Relaxed surfaces of Co2Sn5 (C2/c)

Miller indices refer to the conventional cell with roughly a = 13.9 Å, b = 6.5 Å, c = 6.5 Å, beta = 102.6°. A slab's termination, or an adsorbate's site, needn't be the most stable one. Unless it was free, the lattice is the bulk crystal's, which may come from another functional.

A (100) slab (8 Co and 20 Sn atoms), relaxed in r2SCAN with the first 12 atoms held:
28
Lattice="6.4985 0 0 0 6.4283 0 0 0 26.6457" pbc="T T F"
Sn 3.949 2.639 11.176
Sn 2.549 5.854 11.176
Co 4.986 0.298 11.464
Co 1.513 3.512 11.464
Sn 0.706 1.228 12.821
Sn 5.792 4.442 12.821
Sn 3.955 0.468 13.825
Sn 2.543 3.682 13.825
Co 1.736 1.398 15.181
Co 4.762 4.612 15.181
Sn 5.798 2.271 15.47
Sn 0.7 5.485 15.47
Sn 0.117 0.705 7.091
Sn 6.382 3.919 7.091
Sn 3.73 0.484 8.482
Sn 2.769 3.698 8.482
Co 4.979 2.595 8.872
Co 1.519 5.81 8.872
Sn 0.572 1.609 9.921
Sn 5.927 4.823 9.921
Sn 3.821 0.088 16.724
Sn 2.678 3.302 16.724
Co 4.768 2.315 17.774
Co 1.73 5.529 17.774
Sn 0.481 1.212 18.163
Sn 6.018 4.426 18.163
Sn 3.366 0.991 19.555
Sn 3.132 4.206 19.555

A (100) slab (8 Co and 20 Sn atoms), relaxed in r2SCAN with the first 14 atoms held:
28
Lattice="6.4985 0 0 0 6.4283 0 0 0 26.6457" pbc="T T F"
Sn 0.117 0.705 5.841
Sn 6.382 3.919 5.841
Sn 3.73 0.484 7.232
Sn 2.769 3.698 7.232
Co 4.979 2.595 7.622
Co 1.519 5.81 7.622
Sn 0.572 1.609 8.671
Sn 5.927 4.823 8.671
Sn 3.949 2.639 9.926
Sn 2.549 5.854 9.926
Co 4.986 0.298 10.214
Co 1.513 3.512 10.214
Sn 0.706 1.228 11.571
Sn 5.792 4.442 11.571
Sn 3.906 0.484 12.524
Sn 2.593 3.698 12.524
Co 1.787 1.508 13.914
Co 4.711 4.723 13.914
Sn 5.977 2.541 14.234
Sn 0.522 5.755 14.234
Sn 3.817 0.306 15.428
Sn 2.681 3.52 15.428
Co 4.789 2.522 16.462
Co 1.709 5.737 16.462
Sn 0.464 1.394 16.979
Sn 6.034 4.609 16.979
Sn 3.377 1.211 18.264
Sn 3.122 4.425 18.264

A (100) slab with F added as an adsorbate (8 Co, 1 F and 20 Sn atoms), relaxed in r2SCAN with the first 14 atoms held:
29
Lattice="0 6.4283 0 -6.4985 0 0 0 0 26.6457" pbc="T T F"
Sn -6.382 0.705 5.841
Sn -0.117 3.919 5.841
Sn -2.769 0.484 7.232
Sn -3.73 3.698 7.232
Co -1.519 2.595 7.622
Co -4.979 5.81 7.622
Sn -5.927 1.609 8.671
Sn -0.572 4.823 8.671
Sn -2.549 2.639 9.926
Sn -3.949 5.854 9.926
Co -1.513 0.298 10.214
Co -4.986 3.512 10.214
Sn -5.792 1.228 11.571
Sn -0.706 4.442 11.571
Sn -2.684 0.483 12.477
Sn -3.804 3.703 12.487
Co -4.7 1.633 13.813
Co -1.798 4.841 13.831
Sn -0.343 2.801 14.536
Sn -6.12 6.013 14.57
Sn -2.865 0.366 15.395
Sn -3.725 3.63 15.46
Co -1.757 2.416 16.59
Co -4.79 5.672 16.79
Sn -6.388 1.036 17.464
Sn -0.23 4.229 17.525
Sn -3.105 0.859 18.342
Sn -3.189 4.108 18.425
F -5.876 2.711 18.884

A (100) slab (8 Co and 20 Sn atoms), relaxed in r2SCAN with the first 14 atoms held:
28
Lattice="0 6.4283 0 -6.4985 0 0 0 0 26.6457" pbc="T T F"
Sn -6.382 0.705 5.841
Sn -0.117 3.919 5.841
Sn -2.769 0.484 7.232
Sn -3.73 3.698 7.232
Co -1.519 2.595 7.622
Co -4.979 5.81 7.622
Sn -5.927 1.609 8.671
Sn -0.572 4.823 8.671
Sn -2.549 2.639 9.926
Sn -3.949 5.854 9.926
Co -1.513 0.298 10.214
Co -4.986 3.512 10.214
Sn -5.792 1.228 11.571
Sn -0.706 4.442 11.571
Sn -2.676 0.487 12.49
Sn -3.822 3.701 12.49
Co -4.694 1.605 13.83
Co -1.801 4.82 13.831
Sn -0.402 2.731 14.514
Sn -6.094 5.946 14.511
Sn -2.807 0.305 15.431
Sn -3.682 3.517 15.429
Co -1.719 2.341 16.702
Co -4.772 5.556 16.694
Sn -0.28 4.268 17.349
Sn -6.206 1.056 17.35
Sn -3.181 0.798 18.392
Sn -3.311 4.012 18.389
